Relaxed structures from a DFT study of interstitial H in amorphous Ga-Zn oxide (Ga:Zn = 1:5)

They can include metastable forms and reference structures, such as a clean host or a free molecule. Learned potentials proposed many of the starting structures, and made any amorphous part.

A periodic cell (Ga12HO78Zn60, charge -1), relaxed in HSE06:
151
Lattice="12.3414 0 0 0 12.3414 0 0 0 12.3414" pbc="T T T"
Zn 3.301 7.7 0.178
Zn 6.409 2.554 0.305
O 1.436 7.199 0.285
Zn 3.225 10.35 0.274
Ga 0.236 11.639 0.261
Zn 3.044 3.056 0.399
O 0.514 4.054 0.553
Zn 6.387 10.96 0.641
Zn 12.124 8.194 0.747
O 4.54 11.685 0.743
O 5.058 3.814 0.753
Ga 1.582 5.495 0.842
O 8.153 2.119 0.872
Zn 8.639 8.205 1.011
O 9.621 11.946 1.084
Zn 9.167 3.778 1.33
O 0.034 0.698 1.407
O 6.836 9.129 1.351
O 0.073 10.134 1.389
Ga 6.142 7.417 1.528
O 3.086 9.029 1.623
O 7.74 6.537 1.663
H 11.97 6.629 1.712
Ga 8.394 0.666 2.003
Zn 0.234 2.786 1.974
O 10.235 8.609 1.953
O 2.452 2.442 2.095
Zn 10.511 10.52 2.089
Zn 4.487 5.016 2.19
O 7.018 11.864 2.248
O 2.537 5.329 2.443
O 10.845 3.716 2.454
Zn 1.577 9.856 2.606
Zn 1.67 0.781 2.672
Zn 11.431 5.541 2.749
Zn 4.319 11.758 2.737
O 4.963 6.95 2.835
Zn 11.159 0.6 3.099
O 8.151 3.891 3.201
Zn 6.993 10.106 3.211
O 2.353 11.524 3.313
Zn 8.16 5.835 3.391
Zn 3.902 8.573 3.35
O 9.228 1.186 3.582
O 5.051 10.129 3.615
O 4.665 1.048 3.662
O 0.241 1.703 3.725
Zn 3.661 2.658 3.68
Ga 9.983 8.156 3.767
O 4.927 4.17 3.86
O 10.545 11.302 3.893
Zn 9.736 3.057 3.961
O 10.003 6.294 3.955
O 8.324 8.896 4.047
Ga 2.188 5.247 4.281
O 2.165 9.005 4.299
Zn 6.678 3.608 4.418
O 0.409 5.818 4.422
Zn 5.132 6.073 4.69
Zn 6.027 0.607 4.827
O 11.374 8.63 4.829
Zn 0.749 7.766 4.894
O 2.325 3.53 5.024
O 7 5.835 4.979
Zn 8.955 12.155 5.091
Zn 0.424 2.806 5.217
O 3.336 6.305 5.244
Zn 2.315 10.898 5.215
O 7.06 11.323 5.179
O 10.844 3.343 5.512
Zn 10.971 5.383 5.535
Zn 11.295 10.457 5.458
Zn 5.165 10.377 5.57
O 6.455 2.252 5.755
Zn 8.005 9.644 5.795
O 5.162 8.557 6.152
O 0.633 11.008 6.338
O 3.791 11.471 6.346
Zn 3.362 7.905 6.434
O 9.627 10.587 6.549
Ga 7.658 6.433 6.571
O 8.78 0.952 6.743
O 1.441 7.907 6.737
O 9.295 5.675 6.798
O 0.912 2.229 7.019
Zn 10.275 2.164 6.973
Zn 2.733 3.159 6.959
O 7.972 8.197 7.09
Ga 7.179 1.709 7.341
Zn 0.538 0.318 7.353
O 11.956 5.31 7.353
Zn 1.299 6.245 7.65
Zn 0.627 9.449 7.592
O 6.262 5.98 7.724
Zn 9.637 8.934 7.81
Zn 4.288 0.154 7.903
Zn 5.798 8.048 7.898
O 11.088 0.658 8.06
O 2.537 4.783 8.098
O 6.207 0.406 8.193
Zn 0.042 3.511 8.186
Ga 10.295 5.234 8.217
Zn 9.44 11.891 8.192
O 3.622 2.015 8.272
Zn 4.294 5.61 8.334
O 3.843 7.474 8.388
O 10.375 3.434 8.518
O 11.405 8.597 8.468
O 7.599 2.945 8.646
Zn 6.854 4.626 9.039
O 1.201 0.377 9.262
O 1.505 9.788 9.257
O 9.321 10.186 9.315
Zn 2.073 2.067 9.637
O 1.157 6.74 9.642
Zn 2.59 8.223 9.648
O 6.29 8.653 9.638
Zn 9.181 2.405 9.713
Zn 4.758 2.56 9.8
O 4.988 4.481 9.787
O 10.388 6.198 9.765
O 3.952 11.63 9.794
Zn 11.709 0.885 9.901
Ga 11.821 7.431 9.861
Zn 6.896 0.238 10.027
O 8.798 0.501 9.956
O 0.687 3.463 9.994
Ga 2.122 11.297 9.996
Zn 1.927 4.957 10.13
Zn 5.052 10.026 10.289
Zn 10.947 9.978 10.317
Zn 7.91 9.546 10.379
O 7.476 5.529 10.601
Zn 6.544 7.21 10.874
O 5.894 1.568 11.073
O 10.661 2.066 11.059
O 3.587 9.065 11.122
O 6.68 10.909 11.089
O 11.435 11.636 11.148
O 3.232 2.031 11.159
Ga 9.117 6.088 11.18
O 11.408 8.421 11.317
Zn 4.268 0.454 11.539
Zn 11.531 3.709 11.541
O 8.466 7.86 11.455
Zn 4.831 5.062 11.608
Zn 9.734 0.397 11.692
O 2.853 4.955 11.843
O 1.889 11.505 11.825
O 9.907 4.8 12.179
O 5.189 6.903 12.315

A periodic cell (Ga12HO78Zn60, charge -1), relaxed in r2SCAN:
151
Lattice="12.3414 0 0 0 12.3414 0 0 0 12.3414" pbc="T T T"
O 5.423 6.859 0.121
Zn 3.574 7.598 0.138
Ga 0.227 11.664 0.248
Zn 3.132 10.251 0.306
Zn 6.21 2.665 0.366
Zn 2.866 2.88 0.522
O 0.886 3.85 0.468
Zn 6.386 10.821 0.65
O 4.505 11.551 0.748
Zn 9.36 3.729 0.764
O 4.762 3.85 0.778
O 9.397 5.961 0.769
Zn 11.869 8.327 0.809
Zn 8.698 7.942 0.917
Ga 1.505 5.522 1.036
O 9.594 12.104 1.113
O 7.916 2.398 1.172
O 0.04 0.687 1.444
O 0.079 6.592 1.368
O 6.946 9.013 1.391
O 12.31 10.193 1.42
O 2.738 8.774 1.474
Ga 6.389 7.224 1.781
Zn 0.196 2.75 1.945
Ga 8.284 0.741 2.017
O 10.161 8.649 1.964
Zn 10.885 5.686 2.104
Zn 10.363 10.575 2.087
O 10.747 3.679 2.163
O 6.979 11.843 2.212
O 2.43 2.348 2.258
Zn 4.48 5.095 2.324
O 2.541 5.351 2.545
Zn 1.429 9.85 2.637
H 7.747 3.401 2.707
Zn 4.349 11.791 2.728
Zn 1.585 0.732 2.82
O 4.886 7.046 2.883
Zn 11.07 0.614 3.057
Zn 7.971 5.954 3.208
Zn 3.77 8.615 3.18
Zn 6.991 10.07 3.18
O 2.359 11.467 3.307
O 8.024 3.942 3.475
O 5.015 10.086 3.528
O 9.15 1.263 3.588
O 0.118 1.751 3.736
Zn 3.694 2.645 3.739
O 4.661 0.998 3.768
Zn 9.823 3.114 3.841
O 9.909 6.266 3.768
Ga 9.92 8.144 3.783
O 4.908 4.133 3.884
O 10.451 11.333 3.898
O 8.276 8.898 4.107
O 2.131 9.003 4.268
Ga 2.237 5.28 4.4
O 0.483 5.863 4.614
Zn 5.209 6.656 4.826
O 11.323 8.631 4.827
Zn 6.501 3.881 4.855
Zn 0.72 7.777 4.899
Zn 6.001 0.682 4.998
O 6.977 5.889 5.033
O 2.34 3.529 5.077
Zn 8.913 12.212 5.105
Zn 0.444 2.865 5.219
Zn 2.356 10.857 5.222
O 7.007 11.345 5.19
O 10.842 3.385 5.449
Zn 11.047 5.416 5.412
O 3.404 6.303 5.379
Zn 11.256 10.474 5.445
Zn 5.169 10.326 5.482
Zn 7.98 9.698 5.828
O 6.361 2.328 5.951
O 5.211 8.445 6.044
O 0.637 11.016 6.27
O 3.837 11.377 6.402
Zn 3.333 7.962 6.469
O 9.601 10.632 6.54
Ga 7.722 6.434 6.622
O 9.386 5.717 6.739
O 1.43 7.984 6.749
O 8.759 1.008 6.765
O 0.96 2.241 7.016
Zn 10.298 2.19 6.95
Zn 2.797 3.18 6.984
O 7.948 8.226 7.126
Zn 0.592 0.337 7.258
O 12.009 5.316 7.36
Ga 7.208 1.791 7.487
Zn 1.338 6.261 7.57
Zn 0.613 9.521 7.592
O 6.326 5.974 7.796
Zn 9.605 9.002 7.82
Zn 4.357 0.14 7.931
Zn 5.853 8.074 7.899
O 11.125 0.609 7.962
O 2.609 4.847 8.077
Zn 0.125 3.543 8.179
Ga 10.343 5.222 8.193
Zn 9.418 11.978 8.198
O 6.256 0.44 8.303
O 3.684 2.024 8.303
Zn 4.36 5.646 8.27
O 3.914 7.535 8.362
O 10.472 3.409 8.498
O 11.382 8.694 8.481
O 7.665 3.033 8.756
O 1.284 0.367 9.18
Zn 6.842 4.659 9.194
O 1.573 9.806 9.218
O 9.284 10.307 9.296
Zn 2.117 2.061 9.624
O 1.191 6.822 9.583
Zn 2.645 8.252 9.618
O 10.375 6.26 9.717
O 6.298 8.671 9.657
Zn 11.767 0.697 9.787
Ga 11.829 7.435 9.801
O 3.992 11.644 9.834
Zn 4.762 2.597 9.862
O 4.883 4.547 9.886
O 8.861 0.709 10.023
Zn 9.326 2.648 9.955
O 0.904 3.588 9.953
Ga 2.159 11.304 9.992
Zn 6.978 0.316 10.133
Zn 2.049 5.137 10.138
Zn 10.91 9.909 10.263
Zn 5.083 10.046 10.302
Zn 7.935 9.578 10.407
O 7.473 5.514 10.76
Zn 6.65 7.26 10.947
O 3.632 9.023 11.142
O 6.71 10.953 11.111
O 11.442 11.502 11.138
O 5.872 1.598 11.159
O 11.095 1.794 11.154
O 3.212 2.037 11.217
Ga 9.216 5.935 11.229
O 9.881 4.088 11.284
O 8.533 7.932 11.348
O 11.574 8.436 11.289
Zn 11.864 3.503 11.392
Zn 4.265 0.424 11.593
Zn 9.847 0.346 11.658
Zn 4.761 5.154 11.691
O 1.894 11.506 11.827
O 2.723 5.844 11.932

A periodic cell (Ga12HO78Zn60, charge -1), relaxed in HSE06:
151
Lattice="12.3414 0 0 0 12.3414 0 0 0 12.3414" pbc="T T T"
O 5.421 6.862 0.117
Zn 3.573 7.601 0.134
Ga 0.226 11.654 0.249
Zn 3.138 10.251 0.291
Zn 6.205 2.657 0.375
Zn 2.865 2.892 0.523
O 0.885 3.858 0.469
Zn 6.382 10.825 0.649
O 4.501 11.552 0.747
Zn 9.352 3.737 0.767
O 4.761 3.853 0.776
O 9.396 5.958 0.761
Zn 11.864 8.324 0.802
Zn 8.699 7.944 0.914
Ga 1.502 5.523 1.042
O 9.603 12.115 1.124
O 7.91 2.4 1.184
O 0.04 0.677 1.438
O 0.082 6.593 1.371
O 6.94 9.012 1.385
O 12.315 10.189 1.42
O 2.747 8.784 1.471
Ga 6.379 7.232 1.777
Zn 0.196 2.747 1.938
Ga 8.29 0.744 2.021
O 10.162 8.65 1.96
Zn 10.879 5.688 2.096
Zn 10.371 10.575 2.091
O 10.746 3.681 2.158
O 6.995 11.842 2.204
O 2.43 2.338 2.251
Zn 4.474 5.093 2.332
O 2.533 5.345 2.549
Zn 1.442 9.853 2.634
H 7.752 3.4 2.706
Zn 4.343 11.786 2.731
Zn 1.571 0.732 2.81
O 4.885 7.048 2.881
Zn 11.061 0.619 3.046
Zn 7.973 5.952 3.221
Zn 3.771 8.621 3.177
Zn 6.989 10.068 3.173
O 2.352 11.472 3.308
O 8.022 3.937 3.474
O 5.017 10.087 3.53
O 9.149 1.264 3.589
O 0.11 1.753 3.728
Zn 3.693 2.636 3.731
O 4.666 0.993 3.763
Zn 9.824 3.115 3.836
O 9.916 6.272 3.767
Ga 9.927 8.144 3.774
O 4.907 4.122 3.878
O 10.456 11.341 3.895
O 8.289 8.903 4.095
O 2.134 9.006 4.27
Ga 2.246 5.273 4.405
O 0.5 5.862 4.635
Zn 6.497 3.877 4.848
Zn 5.22 6.669 4.823
O 11.329 8.634 4.812
Zn 0.725 7.779 4.906
Zn 6.002 0.686 4.994
O 6.98 5.884 5.043
O 2.342 3.524 5.077
Zn 8.91 12.21 5.108
Zn 0.445 2.857 5.214
Zn 2.347 10.864 5.223
O 7.007 11.343 5.194
O 10.842 3.386 5.447
Zn 11.055 5.412 5.42
O 3.416 6.293 5.375
Zn 11.256 10.474 5.434
Zn 5.17 10.325 5.483
Zn 7.991 9.69 5.816
O 6.37 2.325 5.951
O 5.216 8.446 6.046
O 0.63 11.018 6.276
O 3.839 11.383 6.394
Zn 3.342 7.941 6.471
O 9.602 10.63 6.535
Ga 7.726 6.433 6.625
O 8.757 1.011 6.767
O 9.385 5.718 6.754
O 1.438 7.98 6.753
O 0.95 2.242 7.015
Zn 10.289 2.198 6.955
Zn 2.786 3.179 6.989
O 7.956 8.222 7.117
Zn 0.58 0.337 7.272
O 12.006 5.318 7.369
Ga 7.208 1.791 7.488
Zn 1.335 6.259 7.574
Zn 0.619 9.512 7.592
O 6.331 5.973 7.793
Zn 9.604 9.016 7.82
Zn 4.359 0.141 7.933
Zn 5.858 8.059 7.899
O 11.118 0.614 7.969
O 2.609 4.846 8.08
Zn 0.122 3.547 8.18
Ga 10.346 5.224 8.198
Zn 9.415 11.981 8.197
O 6.259 0.442 8.302
O 3.68 2.023 8.307
Zn 4.36 5.645 8.283
O 3.915 7.53 8.364
O 10.471 3.414 8.498
O 11.381 8.693 8.484
O 7.66 3.033 8.75
O 1.277 0.365 9.19
Zn 6.842 4.66 9.194
O 1.577 9.812 9.214
O 9.285 10.309 9.298
Zn 2.118 2.053 9.63
O 1.184 6.825 9.586
Zn 2.641 8.256 9.61
O 10.384 6.253 9.724
O 6.297 8.671 9.653
Zn 11.759 0.689 9.792
Ga 11.825 7.437 9.799
O 3.984 11.639 9.833
Zn 4.75 2.6 9.873
O 4.888 4.547 9.893
O 8.858 0.714 10.037
Zn 9.324 2.649 9.952
O 0.904 3.584 9.951
Ga 2.156 11.305 9.992
Zn 6.976 0.324 10.136
Zn 2.031 5.141 10.139
Zn 10.914 9.908 10.261
Zn 5.084 10.043 10.302
Zn 7.927 9.582 10.399
O 7.483 5.523 10.748
Zn 6.663 7.266 10.952
O 3.631 9.019 11.136
O 6.703 10.954 11.11
O 11.44 11.498 11.144
O 5.865 1.599 11.166
O 11.1 1.794 11.157
O 3.209 2.032 11.223
Ga 9.217 5.932 11.227
O 9.878 4.085 11.287
O 8.537 7.939 11.346
O 11.577 8.434 11.283
Zn 11.864 3.501 11.386
Zn 4.266 0.419 11.585
Zn 9.858 0.353 11.666
Zn 4.755 5.159 11.697
O 1.885 11.494 11.822
O 2.715 5.847 11.939

A periodic cell (Ga12O78Zn60), relaxed in r2SCAN:
150
Lattice="12.3414 0 0 0 12.3414 0 0 0 12.3414" pbc="T T T"
Ga 0.262 11.641 0.261
Zn 6.252 2.593 0.362
Zn 3.198 10.248 0.364
Zn 2.826 2.814 0.504
O 0.859 3.77 0.476
Zn 6.485 10.978 0.608
O 4.819 3.809 0.73
O 4.559 11.563 0.74
Zn 11.915 8.304 0.814
O 7.987 2.155 0.942
Zn 9.233 3.647 0.89
O 9.182 6.002 0.882
Zn 8.766 7.997 0.866
Ga 1.462 5.438 1.031
O 9.571 11.963 1.071
O 0.035 6.52 1.309
O 7.051 9.019 1.361
O 0.079 10.145 1.42
O 0.038 0.652 1.466
Ga 5.859 7.716 1.472
O 2.925 8.706 1.518
Zn 0.103 2.706 1.934
Ga 8.338 0.673 2.011
O 10.216 8.62 1.972
Zn 10.799 5.673 2.052
Zn 10.451 10.553 2.078
O 10.716 3.679 2.181
Zn 4.476 4.963 2.245
O 6.995 11.802 2.238
O 2.483 2.353 2.261
O 2.558 5.33 2.504
Zn 1.577 9.859 2.611
Zn 4.492 11.819 2.731
Zn 1.622 0.733 2.772
O 5.04 6.877 2.799
Zn 11.132 0.561 3.17
Zn 7.052 10.108 3.254
O 2.484 11.507 3.273
Zn 3.796 8.409 3.371
O 8.026 3.783 3.467
O 5.044 9.976 3.457
O 4.879 1.13 3.647
O 9.194 1.158 3.59
O 0.173 1.745 3.733
Zn 3.676 2.628 3.77
Zn 9.773 3.037 3.849
O 10.063 6.292 3.831
Ga 9.975 8.181 3.807
O 4.977 4.154 3.916
Zn 8.309 5.556 3.926
O 10.522 11.26 3.888
O 8.335 8.92 4.103
O 2.158 9.04 4.287
Zn 6.534 3.11 4.395
Ga 2.209 5.276 4.35
O 0.514 5.892 4.638
Zn 5.213 5.993 4.745
Zn 0.739 7.811 4.914
O 11.346 8.639 4.902
O 2.374 3.543 5.067
O 7.016 6.269 5.057
O 3.423 6.425 5.132
Zn 8.831 12.198 5.128
Zn 0.452 2.849 5.226
Zn 2.4 10.933 5.187
O 6.983 11.285 5.191
Zn 5.564 0.474 5.303
O 10.854 3.368 5.436
Zn 11.111 5.388 5.447
Zn 5.194 10.252 5.424
Zn 11.279 10.496 5.485
Zn 7.978 9.672 5.852
O 6.16 2.187 6.008
O 5.138 8.566 6.202
O 4.01 11.675 6.182
O 0.711 11.033 6.27
Zn 3.363 7.896 6.467
O 9.604 10.674 6.541
O 8.735 1.041 6.747
Ga 7.673 6.528 6.725
O 9.3 5.703 6.758
O 1.463 7.967 6.757
Zn 10.27 2.207 6.953
O 0.964 2.26 7.022
Zn 2.793 3.183 6.997
O 7.951 8.299 7.225
Zn 0.594 0.346 7.275
O 11.947 5.319 7.37
Ga 7.171 1.763 7.479
Zn 1.271 6.264 7.587
Zn 0.604 9.501 7.569
Zn 9.631 9.043 7.833
O 6.292 6.012 7.866
Zn 5.784 8.151 7.946
Zn 4.365 0.165 7.986
O 11.125 0.633 7.951
O 2.582 4.865 8.039
Zn 0.063 3.529 8.18
Ga 10.27 5.225 8.207
Zn 9.412 12.003 8.206
O 6.273 0.37 8.299
O 3.663 2.026 8.314
Zn 4.337 5.648 8.325
O 3.866 7.508 8.411
O 10.419 3.414 8.521
O 11.389 8.66 8.477
O 7.618 2.984 8.776
O 1.27 0.368 9.199
Zn 6.819 4.618 9.176
O 1.499 9.834 9.223
O 9.335 10.326 9.323
Zn 2.084 2.071 9.619
O 1.138 6.812 9.599
Zn 2.564 8.277 9.567
O 6.28 8.711 9.673
Zn 11.748 0.71 9.789
O 10.32 6.22 9.763
Ga 11.763 7.402 9.824
O 3.967 11.631 9.806
Zn 4.753 2.581 9.865
O 4.851 4.522 9.877
O 8.864 0.69 10.01
Zn 9.308 2.641 10.003
O 0.851 3.58 9.951
Ga 2.134 11.302 10.022
Zn 6.986 0.319 10.127
Zn 2 5.118 10.099
Zn 10.979 9.925 10.256
Zn 5.059 10.057 10.324
Zn 7.957 9.578 10.373
O 7.413 5.456 10.783
Zn 6.663 7.215 10.792
O 5.838 1.56 11.136
O 11.033 1.804 11.139
O 3.539 9.074 11.114
O 6.72 10.938 11.095
O 11.493 11.514 11.144
O 3.187 2.027 11.201
Ga 9.145 5.891 11.301
O 8.502 7.9 11.318
O 11.544 8.423 11.306
Zn 11.808 3.506 11.41
O 9.837 4.096 11.414
Zn 4.236 0.415 11.584
Zn 9.834 0.317 11.661
Zn 4.742 5.122 11.669
O 2.672 5.769 11.913
O 1.947 11.507 11.867
O 5.302 6.946 12.264
Zn 3.312 7.567 12.299
